Relaxed structures: Fm-3m NaI(110) on I4/mmm Th2N2Te(103)

4 cells of NaI(110) on 3 of Th2N2Te(103), with [1-11] along [3-3-1]; the film is strained by −0.5% and −3.7% in the plane and +1.4% along its normal. The learned potential PET-MAD placed the film on the substrate, for up to three pairs of terminations. DFT then relaxed up to 6 Å on each side of the interface, with the rest of the substrate held and the rest of the film rigid, and the same atoms of each slab alone.

The interface (32 I, 42 N, 32 Na, 21 Te and 42 Th atoms), relaxed in r2SCAN+rVV10:
169
Lattice="-6.1443 -8.9757 0 6.1443 -8.9757 0 0 0 51.2" pbc="T T F"
N -2.051 -13.966 6.579
N 2.045 -13.966 6.579
N -0.003 -4.99 6.579
Th -0.006 -13.211 7.269
Te -2.043 -10.11 7.33
Te 2.053 -10.11 7.33
Th -4.105 -7.243 7.321
Th -0.009 -7.243 7.321
Th 4.087 -7.243 7.321
Th -2.054 -4.236 7.269
Th 2.042 -4.236 7.269
Te 0.005 -1.134 7.33
N -0.003 -15.368 8.038
N -2.052 -6.393 8.038
N 2.045 -6.393 8.038
N -4.096 -7.728 9.532
N 0 -7.728 9.532
N 4.096 -7.728 9.532
Te -2.038 -12.939 10.227
Te 2.058 -12.939 10.227
Th -4.101 -9.995 10.218
Th -0.005 -9.995 10.218
Th 4.092 -9.995 10.218
Te 0.01 -3.963 10.227
Th -0.006 -15.912 10.341
Th -2.054 -6.936 10.341
Th 2.042 -6.936 10.341
N -2.049 -9.129 11.016
N 2.047 -9.129 11.016
N -0.001 -0.153 11.016
N -4.096 -10.522 12.484
N 0 -10.522 12.484
N 4.096 -10.522 12.484
Th 0 -12.755 13.196
Te -4.096 -6.735 13.231
Te 0 -6.735 13.231
Te 4.096 -6.735 13.231
Th -2.048 -3.78 13.196
Th 2.048 -3.78 13.196
Th -2.048 -9.691 13.265
Th 2.048 -9.691 13.265
Th 0 -0.715 13.265
N -2.048 -11.924 13.977
N 2.048 -11.924 13.977
N 0 -2.948 13.977
N 0 -13.326 15.47
N -2.048 -4.35 15.47
N 2.048 -4.35 15.47
Th 0 -15.559 16.182
Te -4.096 -9.539 16.216
Te 0 -9.539 16.216
Te 4.096 -9.539 16.216
Th -2.048 -6.584 16.182
Th 2.048 -6.584 16.182
Th -2.048 -12.495 16.251
Th 2.048 -12.495 16.251
Th 0 -3.519 16.251
N -2.048 -14.728 16.963
N 2.048 -14.728 16.963
N 0 -5.752 16.963
N 0 -16.13 18.456
N -2.048 -7.154 18.456
N 2.048 -7.154 18.456
Te 0 -12.343 19.203
Th -2.048 -9.388 19.168
Th 2.048 -9.388 19.168
Th -4.096 -6.323 19.237
Th 0 -6.323 19.237
Th 4.096 -6.323 19.237
Te -2.048 -3.368 19.203
Te 2.048 -3.368 19.203
Th 0 -0.412 19.168
N -4.096 -8.556 19.949
N 0 -8.556 19.949
N 4.096 -8.556 19.949
N -2.05 -9.956 21.434
N 2.05 -9.978 21.426
N -0.005 -1.016 21.411
Th -2.049 -12.178 22.094
Th 2.044 -12.204 22.124
Th -0.003 -3.237 22.111
Te 0.005 -15.124 22.163
Th -4.117 -9.13 22.235
Th 0.006 -9.129 22.231
Th 4.105 -9.14 22.228
Te 2.036 -6.176 22.2
Te -2.051 -6.205 22.289
N -4.118 -11.389 22.883
N 0.009 -11.378 22.885
N 4.1 -11.407 22.906
N 2.063 -12.761 24.434
N -2.06 -12.722 24.363
N -0.011 -3.816 24.426
Th -2.043 -14.913 24.999
Te 6.095 -8.969 25.025
Th -4.116 -11.912 25.136
Th -0.003 -11.916 25.148
Th 4.11 -11.906 25.145
Te 2.08 -9.007 25.094
Th 2.005 -14.927 25.221
Te -2.067 -9.075 25.165
Th 0.028 -5.945 25.274
N -0.051 -14.146 25.731
N 2.1 -5.172 25.801
N -2.057 -5.145 25.969
Na 2.897 -8.735 28.022
Na -2.202 -8.643 28.127
Na -2.143 -5.034 28.312
I 0.547 -2.762 28.325
I -4.744 -7.04 28.443
I 0.619 -11.621 28.501
I 0.345 -7.083 28.591
Na -2.502 -12.261 28.859
Na -5.518 -9.43 30.661
Na 0.729 -14.051 30.843
I 3.714 -9.644 30.805
I -2.378 -14.336 30.902
I -2.452 -9.826 30.917
Na 0.631 -9.582 30.986
Na 0.681 -5.042 30.987
I -2.369 -5.078 31.248
I 0.656 -16.383 33.16
Na -2.413 -12.007 33.224
I 0.645 -11.872 33.203
Na -2.425 -7.457 33.243
Na 3.737 -7.488 33.205
I 0.662 -7.4 33.222
I 0.684 -2.836 33.188
Na 3.742 -11.791 33.259
I -2.412 -14.137 35.516
Na 0.66 -14.137 35.516
Na -5.484 -9.649 35.516
I -2.412 -9.649 35.516
Na 0.66 -9.649 35.516
I 3.732 -9.649 35.516
I -2.412 -5.161 35.516
Na 0.66 -5.161 35.516
I 0.66 -16.381 37.804
Na -2.412 -11.893 37.804
I 0.66 -11.893 37.804
Na 3.732 -11.893 37.804
Na -2.412 -7.405 37.804
I 0.66 -7.405 37.804
Na 3.732 -7.405 37.804
I 0.66 -2.917 37.804
I -2.412 -14.137 40.091
Na 0.66 -14.137 40.091
Na -5.484 -9.649 40.091
I -2.412 -9.649 40.091
Na 0.66 -9.649 40.091
I 3.732 -9.649 40.091
I -2.412 -5.161 40.091
Na 0.66 -5.161 40.091
I 0.66 -16.379 42.319
I 0.66 -11.891 42.319
I 0.66 -7.403 42.319
I 0.66 -2.915 42.319
Na -2.411 -11.892 42.478
Na 3.733 -11.892 42.478
Na -2.411 -7.404 42.478
Na 3.733 -7.404 42.478
Na 0.656 -14.133 44.412
Na -5.488 -9.645 44.412
Na 0.656 -9.645 44.412
Na 0.656 -5.157 44.412
I -2.415 -14.14 44.725
I -2.415 -9.652 44.725
I 3.73 -9.652 44.725
I -2.415 -5.164 44.725

The strained slab of Fm-3m NaI(110) alone (32 I and 32 Na atoms), relaxed in r2SCAN+rVV10:
64
Lattice="-6.1443 -8.9757 0 6.1443 -8.9757 0 0 0 30.24" pbc="T T F"
I 0.64 -16.437 7.057
I 0.645 -11.961 7.059
I 0.646 -7.472 7.057
I 0.644 -2.981 7.055
Na -2.431 -11.951 7.395
Na 3.713 -11.945 7.4
Na -2.433 -7.454 7.394
Na 3.719 -7.458 7.403
Na 0.652 -14.218 9.284
Na -5.497 -9.722 9.284
Na 0.648 -9.716 9.28
Na 0.649 -5.225 9.282
I -2.426 -14.19 9.497
I -2.429 -9.701 9.492
I 3.718 -9.704 9.498
I -2.423 -5.219 9.494
I 0.647 -16.44 11.683
I 0.645 -11.953 11.679
I 0.647 -7.464 11.68
I 0.647 -2.975 11.68
Na -2.426 -11.947 11.754
Na 3.712 -11.948 11.76
Na -2.424 -7.46 11.755
Na 3.719 -7.461 11.757
I -2.424 -14.196 13.976
Na 0.648 -14.196 13.976
Na -5.496 -9.708 13.976
I -2.424 -9.708 13.976
Na 0.649 -9.708 13.976
I 3.721 -9.708 13.976
I -2.424 -5.22 13.976
Na 0.649 -5.22 13.976
I 0.649 -16.44 16.264
Na -2.424 -11.952 16.264
I 0.649 -11.952 16.264
Na 3.721 -11.952 16.264
Na -2.424 -7.464 16.264
I 0.648 -7.464 16.264
Na 3.721 -7.464 16.264
I 0.648 -2.976 16.264
I -2.424 -14.196 18.551
Na 0.648 -14.196 18.551
Na -5.496 -9.708 18.551
I -2.424 -9.708 18.551
Na 0.649 -9.708 18.551
I 3.721 -9.708 18.551
I -2.424 -5.22 18.551
Na 0.649 -5.22 18.551
I 0.648 -16.438 20.779
I 0.648 -11.95 20.779
I 0.649 -7.462 20.779
I 0.648 -2.974 20.779
Na -2.423 -11.951 20.938
Na 3.721 -11.951 20.938
Na -2.423 -7.463 20.938
Na 3.721 -7.463 20.938
Na 0.644 -14.192 22.872
Na -5.5 -9.704 22.872
Na 0.644 -9.704 22.872
Na 0.644 -5.216 22.872
I -2.426 -14.199 23.185
I -2.426 -9.711 23.185
I 3.718 -9.711 23.185
I -2.426 -5.223 23.185
